Relaxed structures: Fm-3m Xe(110) on R-3m SrCN2(11-20)

4 cells of Xe(110) on 3 of SrCN2(11-20), with [1-11] along [1-102]; the film is strained by +1.9% and −4.2% in the plane and +0.1% along its normal. The learned potential PET-MAD placed the film on the substrate, for up to three pairs of terminations. DFT then relaxed up to 6 Å on each side of the interface, with the rest of the substrate held and the rest of the film rigid, and the same atoms of each slab alone.

The interface (C30N60Sr30Xe36), relaxed in r2SCAN+rVV10:
156
Lattice="8.243 6.2362 0 -8.356 6.2362 0 0 0 51.84" pbc="T T F"
N -6.584 5.555 6.841
N -1.051 5.555 6.841
N 4.482 5.555 6.841
C -5.571 6.248 6.812
C -0.038 6.248 6.812
C 5.495 6.248 6.812
N -4.557 6.94 6.82
N 0.976 6.94 6.82
N 6.509 6.94 6.82
Sr -1.385 3.13 6.901
Sr -4.208 9.366 6.901
Sr 1.324 9.366 6.901
Sr -8.345 6.241 8.622
Sr -2.812 6.241 8.622
Sr 2.721 6.241 8.622
N 0.254 2.61 8.734
C -4.164 3.121 8.728
C 1.369 3.121 8.728
N -3.05 3.634 8.711
N 2.483 3.634 8.711
N -2.568 8.847 8.734
N 2.964 8.847 8.734
C -1.454 9.357 8.728
N -0.341 9.87 8.711
Sr -1.409 3.118 10.721
N -6.709 5.734 10.68
N -1.176 5.734 10.68
N 4.357 5.734 10.68
C -5.587 6.236 10.67
C -0.054 6.236 10.67
C 5.479 6.236 10.67
N -4.464 6.739 10.669
N 1.069 6.739 10.669
N 6.602 6.739 10.669
Sr -4.232 9.355 10.721
Sr 1.301 9.355 10.721
Sr 0 0 12.674
N 0.232 2.61 12.674
C -4.178 3.118 12.674
C 1.355 3.118 12.674
N -3.055 3.626 12.674
N 2.478 3.626 12.674
Sr -2.823 6.236 12.674
Sr 2.71 6.236 12.674
N -2.591 8.846 12.674
N 2.942 8.846 12.674
C -1.468 9.354 12.674
N -0.345 9.863 12.674
Sr -1.411 3.118 14.65
Sr 4.121 3.118 14.65
N -6.712 5.728 14.65
N -1.179 5.728 14.65
N 4.354 5.728 14.65
C -5.589 6.236 14.65
C -0.057 6.236 14.65
C 5.476 6.236 14.65
N -4.467 6.744 14.65
N 1.066 6.744 14.65
N 6.599 6.744 14.65
Sr 1.298 9.354 14.65
Sr 0 0 16.626
N 0.232 2.61 16.626
C -4.178 3.118 16.626
C 1.355 3.118 16.626
N -3.055 3.626 16.626
N 2.478 3.626 16.626
Sr -2.823 6.236 16.626
Sr 2.71 6.236 16.626
N -2.591 8.846 16.626
N 2.942 8.846 16.626
C -1.468 9.354 16.626
N -0.345 9.863 16.626
Sr -1.411 3.118 18.602
Sr 4.121 3.118 18.602
N -6.712 5.728 18.602
N -1.179 5.728 18.602
N 4.354 5.728 18.602
C -5.589 6.236 18.602
C -0.057 6.236 18.602
C 5.476 6.236 18.602
N -4.467 6.744 18.602
N 1.066 6.744 18.602
N 6.599 6.744 18.602
Sr 1.298 9.354 18.602
N 0.237 2.618 20.575
C -4.169 3.125 20.581
C 1.36 3.125 20.585
N -3.047 3.632 20.6
N 2.483 3.632 20.593
Sr -8.342 6.244 20.56
Sr -2.811 6.243 20.552
Sr 2.721 6.245 20.553
N -2.571 8.851 20.551
N 2.951 8.855 20.561
C -1.45 9.359 20.585
N -0.329 9.868 20.618
N -1.125 5.742 22.515
N 4.407 5.734 22.509
N -6.66 5.751 22.531
C -0.007 6.249 22.55
C 5.524 6.243 22.549
Sr -1.392 3.138 22.631
C -5.539 6.253 22.558
N -4.418 6.755 22.587
N 1.111 6.759 22.588
N 6.641 6.754 22.591
Sr -4.196 9.37 22.61
Sr 1.35 9.376 22.639
N 0.411 2.491 24.348
N -2.351 8.742 24.276
N 3.208 8.683 24.292
C -4.052 3.176 24.4
C 1.437 3.166 24.4
Sr -8.272 6.285 24.392
Sr -2.714 6.309 24.38
Sr 2.804 6.261 24.374
C -1.332 9.416 24.409
N 2.472 3.828 24.459
N -3.056 3.889 24.503
N -0.304 10.08 24.535
Xe 6.024 7.574 27.017
Xe -6.111 7.516 27.291
Xe 1.944 7.701 27.579
Xe -2.056 7.65 27.698
Xe 0.025 4.314 29.487
Xe -4.15 4.408 29.618
Xe 4.126 4.516 29.573
Xe -0.078 10.837 29.57
Xe -6.244 7.636 31.801
Xe 2.045 7.619 31.81
Xe 6.175 7.619 31.796
Xe -2.077 7.624 31.868
Xe -4.149 4.485 34.001
Xe 0 4.485 34.001
Xe 4.15 4.485 34.001
Xe -0.056 10.721 34.001
Xe -6.252 7.603 36.167
Xe -2.103 7.603 36.167
Xe 2.047 7.603 36.167
Xe 6.197 7.603 36.167
Xe -4.149 4.485 38.333
Xe 0 4.485 38.333
Xe 4.15 4.485 38.333
Xe -0.056 10.721 38.333
Xe -6.246 7.605 40.539
Xe -2.096 7.605 40.539
Xe 2.054 7.605 40.539
Xe 6.204 7.605 40.539
Xe -4.165 4.484 42.737
Xe -0.015 4.484 42.737
Xe 4.135 4.484 42.737
Xe -0.072 10.72 42.737
Xe -6.274 7.599 44.978
Xe -2.124 7.599 44.978
Xe 2.025 7.599 44.978
Xe 6.175 7.599 44.978

The strained slab of Fm-3m Xe(110) alone (Xe36), relaxed in r2SCAN+rVV10:
36
Lattice="8.243 6.2362 0 -8.356 6.2362 0 0 0 30.72" pbc="T T F"
Xe -2.124 7.601 6.544
Xe -6.268 7.595 6.566
Xe 2.026 7.607 6.561
Xe 6.182 7.602 6.552
Xe -4.162 4.48 8.799
Xe -0.014 4.484 8.8
Xe 4.139 4.489 8.8
Xe -0.07 10.716 8.799
Xe -6.255 7.609 10.994
Xe -2.107 7.601 10.99
Xe 2.043 7.609 10.994
Xe 6.193 7.605 10.999
Xe -4.147 4.484 13.199
Xe 0.003 4.484 13.199
Xe 4.152 4.484 13.199
Xe -0.054 10.72 13.199
Xe -6.25 7.602 15.365
Xe -2.1 7.602 15.365
Xe 2.049 7.602 15.365
Xe 6.199 7.602 15.365
Xe -4.147 4.484 17.531
Xe 0.003 4.484 17.531
Xe 4.152 4.484 17.531
Xe -0.054 10.72 17.531
Xe -6.243 7.604 19.738
Xe -2.094 7.604 19.738
Xe 2.056 7.604 19.738
Xe 6.206 7.604 19.738
Xe -4.162 4.483 21.935
Xe -0.013 4.483 21.935
Xe 4.137 4.483 21.935
Xe -0.069 10.72 21.935
Xe -6.272 7.599 24.176
Xe -2.122 7.599 24.176
Xe 2.028 7.599 24.176
Xe 6.177 7.599 24.176
